Relaxed structures from a DFT study of one Ti atom on free-standing graphene with a four-atom hole (one C and its three neighbours) whose 6 rim atoms each carry one H

They can include metastable forms and reference structures, such as a clean host or a free molecule. Learned potentials proposed many of the starting structures, and made any amorphous part.

A slab (C68H6Ti), relaxed in r2SCAN+rVV10:
75
Lattice="14.7285 0 0 -7.3642 12.7552 0 0 0 14" pbc="T T F"
H -6.188 11.436 5.274
C 8.565 10.451 5.712
H 6.108 11.558 5.673
C 7.33 9.817 5.947
C 6.106 10.515 5.959
C -4.945 9.876 6.094
C 7.34 8.443 6.289
C 9.797 8.471 6.333
C -3.708 10.616 6.271
C 8.57 7.759 6.373
C -2.479 9.909 6.39
C 4.91 9.913 6.373
C 4.907 1.408 6.52
C 7.347 1.406 6.548
H 0.376 1.57 6.544
C 6.124 2.117 6.542
C 8.568 6.353 6.516
C -3.704 7.778 6.491
C 6.112 7.768 6.454
C -2.474 8.487 6.485
C 4.893 8.487 6.494
C -1.245 10.615 6.471
C -3.694 12.026 6.45
C -1.238 12.03 6.451
C -2.464 12.735 6.455
C -0.013 12.745 6.515
C 2.478 1.436 6.561
C 3.702 2.14 6.562
C 8.56 2.119 6.633
C 3.668 3.549 6.646
C 6.114 3.533 6.575
C 8.562 3.535 6.633
C 4.891 4.248 6.62
C 7.338 4.24 6.584
C 4.888 5.663 6.634
C 7.34 5.652 6.551
C 9.793 5.657 6.61
C 6.112 6.359 6.555
C 11.022 6.367 6.623
C -1.248 7.783 6.63
C 3.668 7.788 6.628
C -0.017 8.495 6.628
C 2.441 8.499 6.63
C -0.013 9.911 6.565
C 2.457 9.924 6.619
C 1.215 10.622 6.605
C 3.688 10.636 6.622
C 1.213 12.041 6.589
C 2.497 0.035 6.705
C 9.792 -0.001 6.728
C 9.783 4.249 6.693
C 3.664 6.373 6.684
C 1.211 7.789 6.683
C 9.777 1.414 6.758
C 1.272 2.116 6.796
C 2.429 4.252 6.776
C -2.483 5.662 6.769
C 2.433 5.667 6.769
C -1.252 6.37 6.781
C 1.204 6.369 6.783
H -5.828 12.304 6.774
C 10.971 2.141 6.946
C 1.205 3.537 6.895
C 10.999 3.548 6.861
C 12.229 4.254 6.931
C -0.023 5.653 6.885
C 3.668 12.056 6.874
C -0.026 4.237 7.043
C -1.292 3.541 7.204
C 12.141 0.038 7.309
C 12.145 1.446 7.318
C 13.306 2.198 7.574
H 5.679 12.276 7.612
H -0.602 1.672 8.033
Ti 2.027 1.043 8.726

A slab (C68H6Ti), relaxed in r2SCAN+rVV10:
75
Lattice="14.7285 0 0 -7.3642 12.7552 0 0 0 14" pbc="T T F"
H -5.374 12.674 5.541
H -6.307 11.08 5.562
C 2.57 0.137 6.427
C 8.527 10.465 6.446
H 0.417 1.707 6.615
H 6.092 11.54 6.629
C -3.623 12.081 6.746
C -4.911 9.854 6.755
C -3.682 10.629 6.829
C 2.516 1.514 6.882
C 7.309 9.82 6.897
C 1.316 2.203 6.959
C 6.112 10.513 6.972
C 4.942 0.012 7.115
C 9.824 8.471 7.121
C 3.718 2.161 7.246
C -2.454 9.92 7.155
C 4.935 1.431 7.257
C -3.683 7.784 7.294
C 8.591 7.767 7.265
C -2.455 8.506 7.294
C 7.35 8.455 7.258
C -1.23 10.628 7.294
C -1.218 12.052 7.294
C 6.143 2.129 7.447
C 1.235 3.545 7.393
C 4.91 9.912 7.404
C 7.366 0.003 7.462
C 7.365 1.419 7.505
C 6.137 3.546 7.544
C 3.691 3.554 7.466
C 2.459 4.257 7.516
C 7.361 5.667 7.547
C 9.817 5.667 7.505
C 8.591 6.371 7.452
C 11.044 6.374 7.46
C -1.23 7.795 7.46
C 6.131 7.781 7.475
C -0.003 8.504 7.5
C 4.906 8.496 7.525
C -0.002 9.922 7.462
C 8.579 2.131 7.616
C 8.585 3.546 7.607
C 0 4.235 7.625
C 4.915 4.257 7.568
C 7.36 4.254 7.58
C 9.808 4.259 7.615
C -2.459 5.667 7.566
C -0.003 5.653 7.609
C 2.454 5.67 7.625
C 4.909 5.668 7.626
C -1.231 6.377 7.563
C 1.226 6.376 7.599
C 6.134 6.369 7.572
C 1.226 7.794 7.579
C 3.679 7.793 7.631
C 2.454 8.504 7.604
C 2.465 9.93 7.617
C 1.225 10.631 7.569
C 3.695 10.636 7.635
C 1.227 12.05 7.571
C 9.806 0.007 7.708
C 9.8 1.425 7.723
C 11.03 3.555 7.72
C 12.261 4.258 7.703
C 3.68 6.377 7.65
C 11.006 2.149 7.829
C -1.242 3.533 7.833
C 3.683 12.064 7.841
Ti -5.461 11.671 7.976
C 12.212 1.452 8.103
C 12.179 0.051 8.181
C 13.41 2.182 8.175
H -0.42 1.649 8.452
H 5.725 12.295 8.459

A slab (C68H6Ti), relaxed in r2SCAN+rVV10:
75
Lattice="14.7285 0 0 -7.3642 12.7552 0 0 0 14" pbc="T T F"
H -6.307 11.244 5.45
H 6.01 11.383 5.834
H -5.664 12.558 5.771
H 0.479 1.807 6.011
C 8.541 10.424 6.132
C 2.59 0.152 6.249
C -4.917 9.886 6.44
C 7.344 9.829 6.543
C -3.685 10.635 6.469
C -3.662 12.084 6.469
C 2.545 1.507 6.577
C 1.331 2.217 6.573
C 6.12 10.554 6.564
C -2.466 9.935 6.716
C 4.926 0.016 6.788
C -4.902 8.497 6.804
C 3.734 2.169 6.949
C -3.674 7.797 6.917
C -2.451 8.513 6.861
C -1.229 10.635 6.854
C -1.221 12.056 6.895
Ti 14.226 0.124 7.044
C 4.938 1.43 6.961
C 1.248 3.547 7.007
C -1.226 7.806 7.002
C 8.606 7.79 6.983
C 0.002 8.51 7.03
C 7.369 8.478 6.972
C -0.006 9.927 6.996
C 4.919 9.931 7.003
C 7.368 0.006 7.054
C 7.376 1.421 7.141
C 6.158 2.133 7.128
C 3.708 3.565 7.146
C -2.443 5.673 7.143
C -3.671 6.383 7.078
C -1.222 6.385 7.113
C 8.609 6.381 7.148
C 1.23 7.801 7.127
C 1.225 10.635 7.103
C 1.228 12.049 7.125
C 8.602 2.131 7.238
C 6.154 3.551 7.227
C 0.004 4.245 7.196
C 2.473 4.263 7.171
C 9.833 4.257 7.247
C 0.004 5.668 7.161
C 2.463 5.679 7.248
C 7.38 5.678 7.24
C 9.834 5.675 7.16
C 1.233 6.384 7.17
C 3.688 7.809 7.248
C 6.146 7.798 7.162
C 2.458 8.511 7.168
C 4.918 8.516 7.169
C 2.457 9.93 7.157
C 3.689 10.643 7.196
C 9.822 1.422 7.311
C 8.606 3.549 7.254
C 11.055 3.548 7.312
C -2.439 4.257 7.286
C 4.931 4.268 7.251
C 7.38 4.26 7.256
C 4.923 5.682 7.299
C 3.691 6.39 7.291
C 6.151 6.386 7.263
C 2.452 12.752 7.281
C 11.039 2.136 7.393
C -1.216 3.548 7.399
C 3.667 12.044 7.41
C 12.238 1.44 7.736
C 12.202 0.017 7.819
C 13.455 2.157 7.782
H -0.445 1.812 8.425
H 5.489 12.253 8.55

A slab (C68H6Ti), relaxed in r2SCAN+rVV10:
75
Lattice="14.7285 0 0 -7.3642 12.7552 0 0 0 14" pbc="T T F"
H -6.145 11.521 5.445
H 6.098 11.532 5.49
C 8.588 10.491 5.794
C 7.359 9.836 5.935
C 6.128 10.519 5.909
C -4.93 9.895 6.143
C 7.354 8.45 6.234
C 8.585 7.765 6.323
C 9.809 8.477 6.313
C 4.923 9.913 6.276
C -3.699 10.624 6.339
C 7.355 1.409 6.437
C 8.581 6.354 6.438
C 6.122 7.768 6.368
C -2.462 8.496 6.448
C 4.903 8.486 6.404
C -2.473 9.92 6.387
C -1.235 10.624 6.428
C -1.232 12.039 6.4
C -0.003 12.75 6.412
C 4.902 1.408 6.508
C 6.128 2.117 6.462
C 8.58 2.12 6.505
C 6.118 3.53 6.493
C 8.578 3.535 6.517
C 7.348 4.237 6.479
C 7.349 5.65 6.456
C 9.806 5.662 6.534
C 6.118 6.354 6.461
C -3.692 7.786 6.45
C 3.674 7.786 6.531
C 2.448 8.502 6.526
C -0.006 9.917 6.481
C 2.462 9.926 6.484
C 1.227 10.628 6.481
C 3.695 10.643 6.48
C 1.227 12.043 6.459
C -2.458 12.746 6.463
Ti 14.358 0.587 6.559
C 9.803 1.418 6.61
C 4.887 4.238 6.566
C 9.803 4.249 6.596
C 4.89 5.656 6.552
C 3.664 6.367 6.605
C 11.036 6.375 6.563
C -1.238 7.797 6.576
C 1.22 7.795 6.608
C -0.007 8.504 6.557
C -3.69 12.035 6.555
C 2.453 12.752 6.58
C 3.688 2.123 6.653
C 3.663 3.533 6.682
C -2.467 5.68 6.722
C 2.432 5.66 6.734
C -1.24 6.383 6.742
C 3.683 12.047 6.699
C 11.002 2.148 6.794
C 11.019 3.555 6.769
C 2.421 4.238 6.834
C 1.212 6.377 6.752
C 2.539 0.017 6.942
C 2.503 1.401 6.95
C 12.254 4.271 6.898
C -0.016 5.671 6.89
C 12.196 0.05 7.136
C 1.214 3.536 7.122
C -0.026 4.266 7.15
C 12.163 1.455 7.221
C -1.288 3.596 7.24
C 1.284 2.098 7.276
H -5.689 12.223 7.321
C 13.322 2.202 7.618
H 5.567 12.237 7.743
H 0.822 1.669 8.169
H -0.942 1.902 8.555

A slab (C68H6Ti), relaxed in r2SCAN+rVV10:
75
Lattice="14.7285 0 0 -7.3642 12.7552 0 0 0 14" pbc="T T F"
H -5.984 11.369 5.414
H 6.025 11.47 5.552
C 7.362 9.879 6.241
C 6.134 10.573 6.185
C 8.615 10.557 6.156
C 7.356 8.493 6.589
C -4.902 9.909 6.578
C 4.898 9.931 6.565
C 7.342 0.004 6.703
C 7.339 1.425 6.699
C 6.115 2.136 6.74
C 8.559 2.139 6.744
C 7.344 4.264 6.742
C 7.348 5.681 6.74
C 6.121 6.389 6.742
C 6.125 7.803 6.669
C 8.583 7.797 6.678
C -4.909 8.504 6.711
C 4.894 8.517 6.687
C -1.249 12.047 6.749
C 1.209 12.051 6.735
C 4.886 0.003 6.834
C 9.794 0.013 6.804
C 4.895 1.426 6.843
C 9.78 1.431 6.838
C 6.117 3.555 6.76
C 8.571 3.557 6.769
C 4.894 4.268 6.849
C 4.894 5.682 6.828
C 8.578 6.387 6.755
C 3.67 7.806 6.831
C -2.467 9.921 6.835
C 2.45 9.928 6.808
C -3.702 10.632 6.798
C -1.24 10.631 6.823
C 1.215 10.634 6.808
C 3.682 10.638 6.765
C 9.797 4.269 6.865
C 9.805 5.68 6.853
C 3.668 6.388 6.903
C 11.035 6.381 6.94
C -3.688 7.797 6.869
C -2.462 8.502 6.888
C 2.442 8.508 6.859
C -0.01 9.923 6.857
Ti 7.538 12.263 6.929
C 3.694 2.146 7.033
C 10.977 2.152 7.027
C 3.676 3.562 7.016
C 11.018 3.564 7.022
C -1.233 7.789 6.989
C 1.215 7.794 6.976
C -0.01 8.505 6.951
C -3.703 12.052 6.995
C 3.664 12.064 6.952
C -2.47 5.673 7.093
C 2.446 5.679 7.065
C -1.235 6.376 7.128
C 1.215 6.381 7.119
C 2.454 4.268 7.188
C 12.248 4.26 7.191
C -0.009 5.656 7.262
C 2.512 0.024 7.432
C 12.142 0.045 7.371
C 12.153 1.45 7.365
C 2.537 1.45 7.468
C -1.268 3.541 7.485
C -0.004 4.249 7.505
C 1.263 3.562 7.556
C 13.313 2.161 7.661
C 1.432 2.198 7.889
H 5.569 12.267 7.915
H -0.628 1.552 8.051
H -5.498 12.27 8.18
H 0.779 1.704 8.586

A slab (C68H6Ti), relaxed in r2SCAN+rVV10:
75
Lattice="14.7285 0 0 -7.3642 12.7552 0 0 0 14" pbc="T T F"
H -6.123 11.424 5.192
H 6.183 11.564 5.646
C 8.634 10.45 5.652
C 7.405 9.822 5.914
C 6.179 10.518 5.925
C -4.87 9.886 6.036
C -3.644 10.627 6.216
H 0.464 1.599 6.35
C -4.856 8.482 6.303
C 7.417 8.454 6.283
C 4.992 9.918 6.345
C 4.971 0.008 6.429
C 8.649 7.771 6.37
C -2.404 8.504 6.449
C -2.42 9.927 6.359
C -1.179 10.631 6.447
C -1.172 12.049 6.443
C -3.64 12.061 6.364
C 7.42 0 6.529
C 2.564 0.06 6.518
C 4.982 1.424 6.539
C 8.649 6.369 6.542
C -3.63 7.794 6.464
C 6.194 7.779 6.465
C 4.972 8.496 6.488
C 0.048 9.922 6.532
C 7.422 1.42 6.59
C 2.558 1.452 6.557
C 6.207 2.131 6.591
C 1.355 2.164 6.565
C 3.779 2.155 6.591
C 6.199 3.548 6.637
C 7.423 4.254 6.645
C 7.422 5.667 6.598
C 9.874 5.674 6.631
C -3.63 6.384 6.615
C 6.196 6.372 6.59
C -1.178 7.8 6.58
C 1.283 7.799 6.63
C 3.746 7.801 6.613
C 0.053 8.506 6.575
C 2.515 8.511 6.593
C 2.527 9.932 6.581
C 1.282 10.631 6.584
C 3.762 10.642 6.586
C 1.274 12.041 6.599
C 8.641 2.135 6.68
C 3.753 3.561 6.67
C 8.646 3.551 6.685
C 4.979 4.264 6.662
C 9.871 4.264 6.726
C -2.405 5.683 6.743
C 2.515 5.677 6.744
C 4.972 5.675 6.664
C -1.177 6.386 6.722
C 1.282 6.381 6.717
C 3.744 6.385 6.685
H -5.749 12.333 6.67
C 2.505 12.749 6.747
C 9.866 1.43 6.751
C 1.29 3.536 6.769
C 2.522 4.263 6.754
C 0.05 5.666 6.793
C 11.077 2.151 6.927
C 11.089 3.572 6.871
C -2.415 4.277 6.913
C 0.045 4.25 6.923
C 3.753 12.041 6.855
C -1.196 3.568 7.128
C 12.285 1.46 7.257
C 12.225 0.024 7.394
C 13.429 2.209 7.505
H 5.773 12.257 7.645
H -0.45 1.704 7.937
Ti 10.65 0.658 8.808

A slab (C68H6Ti), relaxed in r2SCAN+rVV10:
75
Lattice="14.7285 0 0 -7.3642 12.7552 0 0 0 14" pbc="T T F"
H -6.171 10.994 5.442
H -5.483 12.645 5.828
H 6.034 11.475 6.273
C 8.584 10.452 6.386
C 2.475 0.075 6.726
H 0.394 1.729 6.684
C 7.358 9.82 6.785
C -4.878 9.857 6.767
C 6.158 10.549 6.872
C -3.667 10.614 6.86
C -3.677 12.052 6.885
C 2.483 1.48 7.053
C 1.302 2.204 7.062
C -4.886 8.49 7.106
C -2.444 9.919 7.119
C 8.606 7.778 7.233
C 7.377 8.466 7.209
C -2.467 12.746 7.171
C 4.909 1.419 7.321
C 3.7 2.147 7.349
C -3.662 7.792 7.284
C -2.44 8.504 7.267
C 4.928 9.933 7.309
C -1.219 10.629 7.256
C -1.229 12.044 7.272
C 7.363 0.002 7.399
C 6.131 2.126 7.435
C 1.231 3.555 7.45
C -3.673 6.383 7.441
C 8.599 6.378 7.406
C -1.214 7.798 7.432
C 6.147 7.793 7.395
C 4.923 8.516 7.427
C 0.014 9.927 7.4
Ti -7.012 12.153 7.447
C 7.361 1.42 7.45
C 8.579 2.134 7.54
C 6.134 3.546 7.509
C 3.688 3.555 7.496
C 8.586 3.552 7.544
C 2.462 4.266 7.543
C 4.915 4.262 7.542
C 7.361 4.258 7.522
C 7.368 5.674 7.485
C 9.825 5.674 7.468
C 6.143 6.383 7.499
C 1.239 7.804 7.527
C 3.696 7.809 7.547
C 0.013 8.51 7.452
C 2.471 8.517 7.527
C 2.48 9.937 7.524
C 1.239 10.637 7.482
C 3.717 10.646 7.529
C 1.233 12.056 7.475
C 9.817 0.015 7.601
C 9.806 1.43 7.634
C 9.811 4.267 7.563
C -2.45 5.678 7.555
C 0.007 5.666 7.618
C 2.464 5.682 7.606
C 4.916 5.678 7.567
C -1.221 6.388 7.558
C 1.236 6.387 7.579
C 3.693 6.39 7.594
C 11.035 3.564 7.68
C -2.465 4.269 7.692
C 0.003 4.252 7.665
C 3.7 12.074 7.732
C 11.012 2.156 7.768
C -1.242 3.551 7.861
C 12.191 0.059 8.098
C 12.216 1.467 8.068
C 13.397 2.203 8.209
H 5.689 12.285 8.518
H -0.443 1.684 8.558

A slab (C68H6), relaxed in r2SCAN+rVV10:
74
Lattice="14.7285 0 0 -7.3642 12.7552 0 0 0 14" pbc="T T F"
H -6.155 11.456 5.631
H 6.139 11.572 6.023
C 8.595 10.472 6.07
C 7.361 9.835 6.303
C 6.137 10.529 6.31
C -4.911 9.894 6.449
C 7.372 8.459 6.642
C -3.685 10.63 6.644
C 8.603 7.774 6.721
C -4.899 8.485 6.68
C 4.94 9.926 6.723
C 4.929 0.009 6.832
H 0.417 1.582 6.84
C -3.674 7.793 6.838
C 6.145 7.783 6.806
C -2.446 8.504 6.841
C 4.924 8.502 6.845
C -2.457 9.927 6.766
C -1.219 10.634 6.845
C -3.679 12.06 6.804
C -1.212 12.053 6.832
C 7.379 0.007 6.894
C 4.938 1.426 6.92
C 7.378 1.424 6.927
C 6.159 2.134 6.933
C 7.373 5.668 6.913
C 6.147 6.374 6.915
C 8.602 6.37 6.868
C 0.013 9.928 6.924
C 2.524 0.051 6.996
C 2.513 1.448 7.006
C 8.595 2.135 7.001
C 1.309 2.154 7.023
C 3.733 2.153 6.988
C 6.15 3.55 6.961
C 3.705 3.561 7.039
C 8.597 3.55 6.997
C 4.928 4.265 7
C 7.373 4.256 6.955
C 9.818 4.263 7.046
C 4.923 5.676 6.998
C 9.826 5.672 6.958
C -3.675 6.38 6.964
C 3.696 6.386 7.04
C -1.219 7.798 6.972
C 1.241 7.8 7.019
C 3.699 7.802 6.976
C 0.011 8.509 6.972
C 2.472 8.512 6.976
C 2.487 9.938 6.97
C 1.244 10.638 6.964
C 3.718 10.65 6.973
C 1.243 12.056 6.957
C 9.825 0.013 7.089
C 9.813 1.429 7.119
C 2.473 4.262 7.134
C -2.452 5.676 7.1
C 2.469 5.677 7.117
C -1.222 6.383 7.104
C 1.237 6.38 7.106
C 1.241 3.537 7.185
C 11.033 3.563 7.206
C 0.005 5.661 7.19
C 3.701 12.07 7.224
H -5.776 12.316 7.199
C 11.01 2.154 7.292
C -0.002 4.248 7.33
C 12.262 4.269 7.262
C -1.256 3.556 7.516
C 12.18 0.051 7.65
C 12.191 1.459 7.654
C 13.354 2.211 7.905
H 5.716 12.287 7.952
H -0.544 1.705 8.369
